Relaxed point defects in Ti4SiN3 (P63/mmc)

Each is one defect in a periodic cell, named by the atoms that it adds and removes. Nearby atoms may have rearranged, and its site needn't be the most stable one. Unless it was free, the lattice is the bulk crystal's, which may come from another functional.

One N vacancy (N53Si18Ti72), relaxed in r2SCAN:
143
Lattice="-8.9697 0 0 4.4848 -7.768 0 0 0 22.5056" pbc="T T T"
N -2.996 -5.19 0
N 0 -5.179 0.004
N 2.996 -5.19 0
N -1.488 -2.578 0
N 1.488 -2.578 0
N -5.993 0 0
N -2.977 0 0
Ti -1.507 -6.049 1.243
Ti 1.507 -6.049 1.243
Ti -5.997 -3.462 1.225
Ti -2.973 -3.462 1.225
Ti 0 -3.439 1.243
Ti -4.485 -0.843 1.225
Ti -4.485 -5.975 1.267
Ti -7.417 -0.897 1.267
Ti -1.553 -0.897 1.267
N -2.994 -6.907 2.435
N 2.994 -6.907 2.435
N -4.485 -4.318 2.446
N -5.982 -1.725 2.446
N -2.987 -1.725 2.446
N 0 -1.722 2.435
N 0 -6.905 2.45
N -1.495 -4.316 2.45
N 1.495 -4.316 2.45
Ti -1.496 -7.764 3.625
Ti 1.496 -7.764 3.625
Ti -2.987 -5.181 3.625
Ti 0 -5.179 3.592
Ti 2.987 -5.181 3.625
Ti -4.485 -2.589 3.601
Ti -1.491 -2.59 3.625
Ti 1.491 -2.59 3.625
Ti 0 0 3.58
Si -4.485 -6.066 5.625
Si -1.476 -6.031 5.626
Si 1.476 -6.031 5.626
Si 0 -3.474 5.626
Si -5.969 -3.446 5.627
Si -3 -3.446 5.627
Si -7.495 -0.851 5.625
Si -4.485 -0.875 5.627
Si -1.474 -0.851 5.625
Ti -2.989 -5.179 7.637
Ti 2.989 -5.179 7.637
Ti -4.485 -2.589 7.649
Ti -1.494 -2.589 7.637
Ti 1.494 -2.589 7.637
Ti -5.98 0.001 7.637
Ti -2.989 0.001 7.637
Ti 0 -5.179 7.654
Ti 0 0 7.655
N -2.988 -6.904 8.804
N 0 -6.906 8.806
N 2.988 -6.904 8.804
N -4.485 -4.317 8.804
N -1.496 -4.315 8.806
N 1.496 -4.315 8.806
N -5.981 -1.725 8.804
N -2.988 -1.725 8.804
N 0 -1.728 8.804
Ti -4.485 -6.039 10.01
Ti -1.499 -6.044 10.013
Ti 1.499 -6.044 10.013
Ti -5.982 -3.454 10.009
Ti -2.988 -3.454 10.009
Ti 0 -3.448 10.013
Ti -7.473 -0.864 10.01
Ti -4.485 -0.861 10.009
Ti -1.497 -0.864 10.01
N -2.989 -5.178 11.253
N 0 -5.179 11.253
N 2.989 -5.178 11.253
N -4.485 -2.589 11.252
N -1.495 -2.59 11.253
N 1.495 -2.59 11.253
N -5.979 0 11.253
N -2.991 0 11.253
N 0 0 11.253
Ti -2.988 -6.904 12.495
Ti 0 -6.907 12.497
Ti 2.988 -6.904 12.495
Ti -4.485 -4.32 12.493
Ti -1.497 -4.314 12.497
Ti 1.497 -4.314 12.497
Ti -5.984 -1.724 12.493
Ti -2.986 -1.724 12.493
Ti 0 -1.728 12.495
N -4.485 -6.04 13.701
N -1.496 -6.043 13.701
N 1.496 -6.043 13.701
N -5.981 -3.453 13.7
N -2.989 -3.453 13.7
N 0 -3.451 13.701
N -7.473 -0.864 13.701
N -4.485 -0.862 13.7
N -1.497 -0.864 13.701
Ti -2.991 -5.179 14.868
Ti 0 -5.179 14.857
Ti 2.991 -5.179 14.868
Ti -4.485 -2.589 14.851
Ti -1.495 -2.589 14.868
Ti 1.495 -2.589 14.868
Ti -5.98 -0.001 14.868
Ti -2.989 -0.001 14.868
Ti 0 0 14.851
Si -3.011 -6.917 16.881
Si 0 -6.893 16.879
Si 3.011 -6.917 16.881
Si -4.485 -4.294 16.88
Si -1.485 -4.322 16.879
Si 1.485 -4.322 16.879
Si -5.961 -1.737 16.88
Si -3.009 -1.737 16.88
Si 0 -1.702 16.881
Ti -5.976 -5.178 18.88
Ti -2.993 -5.178 18.88
Ti 0 -5.179 18.905
Ti -7.472 -2.587 18.88
Ti -4.485 -2.589 18.913
Ti -1.498 -2.587 18.88
Ti -5.981 -0.004 18.88
Ti -2.989 -0.004 18.88
Ti 0 0 18.925
N -4.485 -6.046 20.071
N -1.497 -6.043 20.059
N 1.497 -6.043 20.059
N -5.98 -3.452 20.055
N -2.99 -3.452 20.055
N 0 -3.45 20.059
N -7.479 -0.861 20.071
N -4.485 -0.863 20.055
N -1.491 -0.861 20.071
Ti -2.932 -6.871 21.238
Ti 2.932 -6.871 21.238
Ti 0 -1.793 21.238
Ti 0 -6.925 21.281
Ti -4.485 -4.329 21.263
Ti -1.512 -4.306 21.281
Ti 1.512 -4.306 21.281
Ti -5.992 -1.719 21.263
Ti -2.978 -1.719 21.263
N -4.485 -2.589 22.501
